Relaxed structures: Fm-3m Li2O(111) on Pnma LaInO3(110)

6 cells of Li2O(111) on 1 of LaInO3(110), with [1-21] along [001]; the film is strained by +4.8% and +2.4% in the plane and −1.5% along its normal. The learned potential PET-MAD placed the film on the substrate, for up to three pairs of terminations. DFT then relaxed up to 6 Å on each side of the interface, with the rest of the substrate held and the rest of the film rigid, and the same atoms of each slab alone.

The strained slab of Fm-3m Li2O(111) alone (84 Li and 42 O atoms), relaxed in r2SCAN+rVV10:
126
Lattice="5.7234 0 0 0 10.1474 0 0 0 30.24" pbc="T T F"
Li 3.72 0.69 6.746
Li 0.858 2.381 6.746
Li 3.72 4.073 6.746
Li 0.858 5.764 6.746
Li 3.72 7.455 6.746
Li 0.858 9.146 6.746
O 1.825 0.69 7.343
O 4.687 2.381 7.343
O 1.825 4.072 7.343
O 4.687 5.763 7.343
O 1.825 7.455 7.343
O 4.687 9.146 7.343
Li 5.646 0.69 7.995
Li 2.784 2.381 7.995
Li 5.646 4.072 7.995
Li 2.784 5.764 7.995
Li 5.646 7.455 7.995
Li 2.784 9.146 7.995
Li 1.834 0.69 9.293
Li 4.695 2.381 9.293
Li 1.834 4.072 9.293
Li 4.695 5.764 9.293
Li 1.834 7.455 9.293
Li 4.695 9.146 9.293
O 5.655 0.69 9.937
O 2.793 2.381 9.937
O 5.655 4.072 9.937
O 2.793 5.763 9.937
O 5.655 7.455 9.937
O 2.793 9.146 9.937
Li 3.752 0.69 10.582
Li 0.89 2.381 10.582
Li 3.752 4.072 10.582
Li 0.89 5.763 10.582
Li 3.752 7.455 10.582
Li 0.89 9.146 10.582
Li 5.665 0.69 11.874
Li 2.803 2.381 11.874
Li 5.665 4.072 11.874
Li 2.803 5.763 11.874
Li 5.665 7.455 11.874
Li 2.803 9.146 11.874
O 3.757 0.69 12.523
O 0.896 2.381 12.523
O 3.757 4.072 12.523
O 0.896 5.763 12.523
O 3.757 7.455 12.523
O 0.896 9.146 12.523
Li 1.85 0.69 13.172
Li 4.711 2.381 13.172
Li 1.85 4.072 13.172
Li 4.711 5.763 13.172
Li 1.85 7.455 13.172
Li 4.711 9.146 13.172
Li 3.757 0.69 14.47
Li 0.896 2.381 14.47
Li 3.757 4.072 14.47
Li 0.896 5.763 14.47
Li 3.757 7.455 14.47
Li 0.896 9.146 14.47
O 1.85 0.69 15.119
O 4.711 2.381 15.119
O 1.85 4.072 15.119
O 4.711 5.763 15.119
O 1.85 7.455 15.119
O 4.711 9.146 15.119
Li 5.665 0.69 15.768
Li 2.803 2.381 15.768
Li 5.665 4.072 15.768
Li 2.803 5.763 15.768
Li 5.665 7.455 15.768
Li 2.803 9.146 15.768
Li 1.85 0.69 17.067
Li 4.711 2.381 17.067
Li 1.85 4.072 17.067
Li 4.711 5.763 17.067
Li 1.85 7.455 17.067
Li 4.711 9.146 17.067
O 5.665 0.69 17.715
O 2.803 2.381 17.715
O 5.665 4.072 17.715
O 2.803 5.763 17.715
O 5.665 7.455 17.715
O 2.803 9.146 17.715
Li 3.757 0.69 18.365
Li 0.896 2.381 18.365
Li 3.757 4.072 18.365
Li 0.896 5.763 18.365
Li 3.757 7.455 18.365
Li 0.896 9.146 18.365
Li 5.671 0.689 19.651
Li 2.809 2.38 19.651
Li 5.671 4.071 19.651
Li 2.809 5.763 19.651
Li 5.671 7.454 19.651
Li 2.809 9.145 19.651
O 3.764 0.69 20.291
O 0.902 2.381 20.291
O 3.764 4.072 20.291
O 0.902 5.764 20.291
O 3.764 7.455 20.291
O 0.902 9.146 20.291
Li 1.866 0.688 20.932
Li 4.728 2.379 20.932
Li 1.866 4.07 20.932
Li 4.728 5.762 20.932
Li 1.866 7.453 20.932
Li 4.728 9.144 20.932
Li 3.774 0.692 22.224
Li 0.912 2.383 22.224
Li 3.774 4.075 22.224
Li 0.912 5.766 22.224
Li 3.774 7.457 22.224
Li 0.912 9.148 22.224
O 1.873 0.688 22.87
O 4.734 2.379 22.87
O 1.873 4.07 22.87
O 4.734 5.761 22.87
O 1.873 7.453 22.87
O 4.734 9.144 22.87
Li 5.703 0.689 23.471
Li 2.842 2.38 23.471
Li 5.703 4.072 23.471
Li 2.842 5.763 23.471
Li 5.703 7.454 23.471
Li 2.842 9.145 23.471

The interface (16 In, 16 La, 84 Li and 90 O atoms), relaxed in r2SCAN+rVV10:
206
Lattice="5.7234 0 0 0 10.1474 0 0 0 51.2" pbc="T T F"
O 0.668 5.764 6.784
La 2.809 5.466 7.207
O 3.663 7.589 7.28
O 4.089 3.306 7.391
In 5.558 7.076 8.062
In 2.741 2.126 8.269
O 1.356 0.714 8.587
La 2.848 8.905 9.044
O 1.981 3.936 9.083
O 4.513 5.686 9.348
La 5.44 3.558 9.399
O 1.663 6.863 9.362
O 5.189 8.66 9.465
O 4.035 1.358 9.773
In 0.092 0.33 10.401
In 2.763 5.366 10.525
O 1.777 9.391 11.165
O 0.679 2.157 11.368
La 0.077 7.258 11.413
O 3.948 3.884 11.613
O 1.099 5.121 11.809
O 3.492 6.892 11.884
La 2.974 1.727 11.951
O 4.627 9.796 12.176
In 0 3.621 12.869
In 2.862 8.694 12.869
O 1.121 7.602 13.535
La 2.772 5.474 13.815
O 2.208 0.373 13.854
O 4.603 2.17 14.031
O 1.741 3.333 14.116
La 5.634 0.028 14.331
O 5.069 5.13 14.293
O 3.982 8.048 14.612
In 2.862 1.882 15.277
In 0 6.955 15.277
O 1.741 5.863 15.943
La 0.089 3.735 16.223
O 0.654 8.781 16.262
O 3.982 0.431 16.439
O 1.121 1.594 16.524
O 3.516 3.391 16.701
La 2.951 8.437 16.739
O 4.603 6.309 17.02
In 0 0.143 17.685
In 2.862 5.217 17.685
O 1.121 4.124 18.351
La 2.772 1.997 18.631
O 2.208 7.042 18.67
O 4.603 8.839 18.847
O 1.741 10.002 18.932
O 5.069 1.652 19.109
La 5.634 6.698 19.147
O 3.982 4.57 19.428
In 0 3.478 20.094
In 2.862 8.551 20.094
O 1.763 2.395 20.799
La 0.104 0.274 21.037
O 0.597 5.27 21.09
O 3.947 7.061 21.172
O 1.077 8.276 21.293
La 2.91 4.926 21.512
O 3.534 10.017 21.615
O 4.63 2.776 21.793
In 5.619 6.842 22.428
In 2.956 1.702 22.579
O 1.203 0.677 23.218
O 2.333 3.531 23.498
O 1.655 6.471 23.508
O 4.508 5.335 23.593
La 2.645 8.549 23.607
La 5.715 3.331 23.849
O 4.949 8.383 23.801
O 4.254 1.417 24.434
In 5.639 10.144 24.741
In 2.698 5.169 24.842
O 1.265 8.952 25.626
O 0.846 4.64 25.689
O 3.366 6.848 25.79
La 5.658 6.824 25.788
Li 0.999 4.567 27.535
Li 1.183 8.987 27.484
Li 3.652 0.069 27.741
Li 3.393 6.812 27.653
Li 0.844 1.7 27.811
Li 3.684 3.279 27.797
O 5.525 6.771 28.133
O 5.599 0.063 28.302
O 2.727 4.966 28.334
O 2.717 1.681 28.428
O 5.581 3.291 28.405
O 2.749 8.549 28.421
Li 4.654 5.059 28.874
Li 1.617 6.795 28.928
Li 4.681 8.475 28.866
Li 4.642 1.675 29.039
Li 1.83 0.045 29.128
Li 1.795 3.323 29.109
Li 2.731 5.1 30.249
Li 5.558 3.388 30.318
Li 5.524 6.763 30.302
Li 2.756 8.421 30.286
Li 5.569 10.124 30.304
Li 2.741 1.694 30.381
O 4.62 5.093 30.92
O 1.731 6.756 30.908
O 4.639 8.437 30.925
O 1.751 0.004 30.989
O 4.616 1.675 30.972
O 1.758 3.378 30.984
Li 0.785 1.683 31.607
Li 3.649 3.406 31.602
Li 0.808 5.075 31.58
Li 3.65 6.751 31.593
Li 0.807 8.448 31.584
Li 3.66 10.128 31.603
Li 4.606 1.687 32.895
Li 1.744 3.378 32.895
Li 4.606 5.069 32.895
Li 1.744 6.761 32.895
Li 4.606 8.452 32.895
Li 1.744 10.143 32.895
O 0.79 1.687 33.544
O 3.652 3.378 33.544
O 0.79 5.069 33.544
O 3.652 6.761 33.544
O 0.79 8.452 33.544
O 3.652 10.143 33.544
Li 2.698 1.687 34.193
Li 5.56 3.378 34.193
Li 2.698 5.069 34.193
Li 5.56 6.761 34.193
Li 2.698 8.452 34.193
Li 5.56 10.143 34.193
Li 0.79 1.687 35.491
Li 3.652 3.378 35.491
Li 0.79 5.069 35.491
Li 3.652 6.761 35.491
Li 0.79 8.452 35.491
Li 3.652 10.143 35.491
O 2.698 1.687 36.14
O 5.56 3.378 36.14
O 2.698 5.069 36.14
O 5.56 6.761 36.14
O 2.698 8.452 36.14
O 5.56 10.143 36.14
Li 4.606 1.687 36.789
Li 1.744 3.378 36.789
Li 4.606 5.069 36.789
Li 1.744 6.761 36.789
Li 4.606 8.452 36.789
Li 1.744 10.143 36.789
Li 2.698 1.687 38.087
Li 5.56 3.378 38.087
Li 2.698 5.069 38.087
Li 5.56 6.761 38.087
Li 2.698 8.452 38.087
Li 5.56 10.143 38.087
O 4.606 1.687 38.736
O 1.744 3.378 38.736
O 4.606 5.069 38.736
O 1.744 6.761 38.736
O 4.606 8.452 38.736
O 1.744 10.143 38.736
Li 0.79 1.687 39.385
Li 3.652 3.378 39.385
Li 0.79 5.069 39.385
Li 3.652 6.761 39.385
Li 0.79 8.452 39.385
Li 3.652 10.143 39.385
Li 4.6 1.686 40.672
Li 1.738 3.377 40.672
Li 4.6 5.068 40.672
Li 1.738 6.76 40.672
Li 4.6 8.451 40.672
Li 1.738 10.142 40.672
O 0.784 1.687 41.311
O 3.646 3.378 41.311
O 0.784 5.07 41.311
O 3.646 6.761 41.311
O 0.784 8.452 41.311
O 3.646 10.143 41.311
Li 2.681 1.685 41.953
Li 5.543 3.376 41.953
Li 2.681 5.067 41.953
Li 5.543 6.759 41.953
Li 2.681 8.45 41.953
Li 5.543 10.141 41.953
Li 0.773 1.689 43.244
Li 3.635 3.381 43.244
Li 0.773 5.072 43.244
Li 3.635 6.763 43.244
Li 0.773 8.454 43.244
Li 3.635 10.145 43.244
O 2.675 1.685 43.891
O 5.537 3.376 43.891
O 2.675 5.067 43.891
O 5.537 6.758 43.891
O 2.675 8.45 43.891
O 5.537 10.141 43.891
Li 4.567 1.686 44.492
Li 1.706 3.377 44.492
Li 4.567 5.069 44.492
Li 1.706 6.76 44.492
Li 4.567 8.451 44.492
Li 1.706 10.143 44.492
